Relaxed crystal structures

CaHBO3 (P21), relaxed in HSE06:
{"group": "P2_1", "cell": {"a": 3.58, "b": 5.404, "c": 6.762, "beta": 92.37}, "sites": [["Ca", "2a", 0.2492, 0, 0.144], ["H", "2a", 0.4514, 0.1882, 0.5021], ["B", "2a", 0.273, 0.0053, 0.7274], ["O", "2a", 0.2378, 0.7804, 0.8108], ["O", "2a", 0.2422, 0.2183, 0.8314], ["O", "2a", 0.3712, 0.0195, 0.5268]]}

Ca(OH)2 (P-3m1), relaxed in HSE06:
{"group": "P-3m1", "cell": {"a": 3.599, "c": 4.988}, "sites": [["Ca", "1a", 0, 0, 0], ["O", "2d", "1/3", "2/3", 0.2284], ["H", "2d", "1/3", "2/3", 0.4206]]}

CaBeSiO4 (I-4), relaxed in HSE06:
{"group": "I-4", "cell": {"a": 4.855, "c": 6.864}, "sites": [["Ca", "2b", 0, 0, 0.5], ["Si", "2a", 0, 0, 0], ["Be", "2c", 0, 0.5, 0.25], ["O", "8g", 0.1342, 0.2456, 0.1306]]}

CaAlBO4 (I-4), relaxed in HSE06:
{"group": "I-4", "cell": {"a": 4.911, "c": 6.435}, "sites": [["Ca", "2b", 0, 0, 0.5], ["B", "2a", 0, 0, 0], ["Al", "2c", 0, 0.5, 0.25], ["O", "8g", 0.1335, 0.2131, 0.1277]]}

CaBe(OH)4 (I222), relaxed in HSE06:
{"group": "I222", "cell": {"a": 4.871, "b": 5.309, "c": 6.34}, "sites": [["Be", "2a", 0, 0, 0], ["Ca", "2c", 0, 0, 0.5], ["O", "8k", 0.1957, 0.1823, 0.1451], ["H", "8k", 0.0698, 0.303, 0.2054]]}

CaSiB2O6 (P1), relaxed in HSE06:
{"group": "P1", "cell": {"a": 4.878, "b": 4.416, "c": 4.908, "alpha": 94.55, "beta": 108.33, "gamma": 91.36}, "sites": [["Ca", "1a", 0.695, 0.695, 0.695], ["Si", "1a", 0.2943, 0.1864, 1.0506], ["B", "1a", 0.8723, 0.473, 0.2216], ["B", "1a", 0.0765, 1.0236, 0.4639], ["O", "1a", 0.5781, 0.3594, 1.0227], ["O", "1a", 0.9546, 0.3174, 0.4738], ["O", "1a", 0.33, 1.0341, 0.3544], ["O", "1a", 0.8497, 0.7983, 0.2905], ["O", "1a", 0.1816, 0.9367, 0.7672], ["O", "1a", 1.0553, 0.4352, 1.0424]]}

CaBeSiO4 (I-4), relaxed in HSE06:
{"group": "I-4", "cell": {"a": 4.867, "c": 7.061}, "sites": [["Ca", "2b", 0, 0, 0.5], ["Be", "2a", 0, 0, 0], ["Si", "2c", 0, 0.5, 0.25], ["O", "8g", 0.1318, 0.2524, 0.1259]]}

CaB2O4 (I-4), relaxed in HSE06:
{"group": "I-4", "cell": {"a": 4.578, "c": 6.302}, "sites": [["Ca", "2b", 0, 0, 0.5], ["B", "2a", 0, 0, 0], ["B", "2c", 0, 0.5, 0.25], ["O", "8g", 0.1099, 0.2448, 0.1306]]}
